Relaxed structures: Fm-3m TiN(100) on P42/mnm MgSb2O6(001)

5 cells of TiN(100) on 2 of MgSb2O6(001), with [031] along [110]; the film is strained by −1.7% and −1.7% in the plane and +0.8% along its normal. The learned potential PET-MAD placed the film on the substrate, for up to three pairs of terminations. DFT then relaxed up to 6 Å on each side of the interface, with the rest of the substrate held and the rest of the film rigid, and the same atoms of each slab alone.

The interface (8 Mg, 30 N, 48 O, 16 Sb and 30 Ti atoms), relaxed in r2SCAN+rVV10:
132
Lattice="4.6503 4.6503 0 -4.6503 4.6503 0 0 0 44.8" pbc="T T F"
O -1.277 3.37 6.992
O -3.37 5.928 6.995
O 1.28 5.928 6.995
O -1.277 8.02 6.992
Sb 0 0 7.431
Sb 0 4.65 7.431
Mg 2.325 2.324 8.606
Mg 2.325 6.974 8.606
O 0.914 3.735 8.907
O -0.915 5.564 8.907
O 3.736 5.564 8.907
O 0.915 8.385 8.907
O -1.405 3.246 10.403
O 3.245 3.246 10.403
Sb -4.649 4.649 10.443
Sb 0.001 4.649 10.443
O -3.246 6.054 10.404
O 1.405 6.054 10.404
O -0.921 0.924 11.908
Sb -2.325 2.325 11.902
O -3.727 3.727 11.909
O 0.923 3.727 11.909
O -0.921 5.574 11.908
Sb -2.324 6.975 11.902
Mg 0 0 13.471
O 1.437 1.437 13.471
O -1.437 3.213 13.471
O 3.213 3.213 13.471
Mg 0 4.65 13.471
O 1.437 6.087 13.471
Sb -2.325 2.325 15.022
Sb 2.325 2.325 15.022
O -0.921 0.921 15.057
O -3.729 3.729 15.057
O 0.921 3.729 15.057
O -0.921 5.571 15.057
Sb 0 0 16.548
O 1.404 1.404 16.513
O -1.404 3.246 16.513
O 3.246 3.246 16.513
Sb 0 4.65 16.548
O 1.404 6.055 16.513
O -0.888 0.888 18.098
Mg -2.325 2.325 18.098
Mg 2.325 2.325 18.098
O -3.762 3.762 18.098
O 0.888 3.762 18.098
O -0.888 5.539 18.098
O 1.38 1.386 19.646
O -1.388 3.257 19.688
O 3.224 3.257 19.67
Sb 4.628 4.644 19.654
Sb 0.024 4.656 19.652
O 1.427 6.057 19.695
Sb 2.281 2.308 21.125
O -0.915 5.622 21.105
O 0.903 8.337 21.137
Sb -2.292 2.338 21.161
O 0.925 3.756 21.154
O 3.722 5.557 21.201
O 1.383 1.413 22.627
O -1.511 3.391 22.715
O -1.422 7.786 22.716
O 1.476 6.14 22.784
Mg 0.142 9.117 22.842
Mg -0.325 5.096 22.921
Sb 1.602 3.122 23.93
Sb -2.196 2.356 24.295
O 0.96 8.194 24.812
O -0.136 5.351 24.907
O 2.792 4.474 25.027
O -2.748 6.323 25.157
Ti -0.098 5.393 26.62
Ti 2.723 4.467 26.839
Ti 0.826 8.211 26.758
Ti -2.854 6.313 26.941
N -0.078 0.743 27.097
N 0.839 3.547 27.084
N -1.936 4.45 27.105
N 1.763 6.341 27.059
N -0.977 7.269 27.11
Ti -1.005 2.615 27.198
Ti -0.075 0.716 29.204
N -1.009 2.607 29.17
Ti 0.87 3.564 29.193
Ti -1.936 4.49 29.2
N 2.714 4.475 29.161
N -0.082 5.399 29.195
N -2.871 6.337 29.17
Ti 1.743 6.33 29.186
Ti -0.993 7.258 29.186
N 0.857 8.191 29.155
N -0.079 0.75 31.34
Ti -1.009 2.614 31.261
N 0.855 3.543 31.339
N -1.937 4.474 31.341
Ti 2.709 4.468 31.307
Ti -0.074 5.409 31.325
Ti -2.86 6.33 31.302
N 1.78 6.332 31.335
N -1.008 7.261 31.335
Ti 0.846 8.19 31.312
N -1.007 2.611 33.44
N 2.713 4.471 33.44
N -0.077 5.402 33.44
N -2.867 6.332 33.44
N 0.853 8.192 33.44
Ti -0.078 0.753 33.473
Ti 0.852 3.543 33.473
Ti -1.938 4.473 33.473
Ti 1.782 6.334 33.473
Ti -1.008 7.264 33.473
N -0.078 0.751 35.583
Ti -1.01 2.611 35.56
N 0.852 3.541 35.583
N -1.938 4.471 35.583
Ti 2.71 4.471 35.56
Ti -0.08 5.401 35.56
Ti -2.87 6.332 35.56
N 1.782 6.331 35.583
N -1.008 7.261 35.583
Ti 0.85 8.192 35.56
Ti -0.079 0.751 37.581
Ti 0.851 3.541 37.581
Ti -1.939 4.471 37.581
Ti 1.781 6.331 37.581
Ti -1.009 7.261 37.581
N -1.008 2.612 37.784
N 2.712 4.472 37.784
N -0.078 5.402 37.784
N -2.869 6.332 37.784
N 0.852 8.193 37.784

The strained slab of Fm-3m TiN(100) alone (30 N and 30 Ti atoms), relaxed in r2SCAN+rVV10:
60
Lattice="4.6503 4.6503 0 -4.6503 4.6503 0 0 0 24" pbc="T T F"
N -0.085 0.759 6.625
N 0.844 3.549 6.625
N -1.946 4.479 6.625
N 1.775 6.339 6.625
N -1.016 7.269 6.625
Ti -1.015 2.619 6.815
Ti 2.705 4.479 6.815
Ti -0.085 5.409 6.815
Ti -2.876 6.339 6.815
Ti 0.845 8.2 6.815
Ti -0.085 0.759 8.839
N -1.015 2.619 8.796
Ti 0.845 3.549 8.839
Ti -1.945 4.479 8.839
N 2.705 4.479 8.796
N -0.085 5.409 8.796
N -2.875 6.34 8.796
Ti 1.775 6.339 8.84
Ti -1.015 7.27 8.84
N 0.845 8.2 8.796
Ti -1.015 2.619 10.89
Ti 2.705 4.479 10.89
Ti -0.085 5.409 10.89
Ti -2.875 6.339 10.89
Ti 0.845 8.199 10.89
N -0.085 0.759 10.966
N 0.845 3.549 10.966
N -1.945 4.479 10.966
N 1.775 6.339 10.966
N -1.015 7.269 10.966
N -1.014 2.618 13.05
N 2.706 4.479 13.05
N -0.084 5.409 13.05
N -2.874 6.339 13.05
N 0.846 8.199 13.05
Ti -0.085 0.76 13.083
Ti 0.845 3.55 13.083
Ti -1.946 4.481 13.083
Ti 1.775 6.341 13.083
Ti -1.015 7.271 13.083
N -0.086 0.758 15.193
Ti -1.018 2.618 15.17
N 0.844 3.548 15.193
N -1.946 4.478 15.193
Ti 2.702 4.478 15.17
Ti -0.088 5.408 15.17
Ti -2.878 6.338 15.17
N 1.774 6.338 15.193
N -1.016 7.268 15.193
Ti 0.842 8.199 15.17
Ti -0.086 0.758 17.191
Ti 0.844 3.548 17.191
Ti -1.946 4.478 17.191
Ti 1.774 6.338 17.191
Ti -1.016 7.269 17.191
N -1.016 2.619 17.394
N 2.704 4.479 17.394
N -0.086 5.41 17.394
N -2.876 6.34 17.394
N 0.844 8.2 17.394
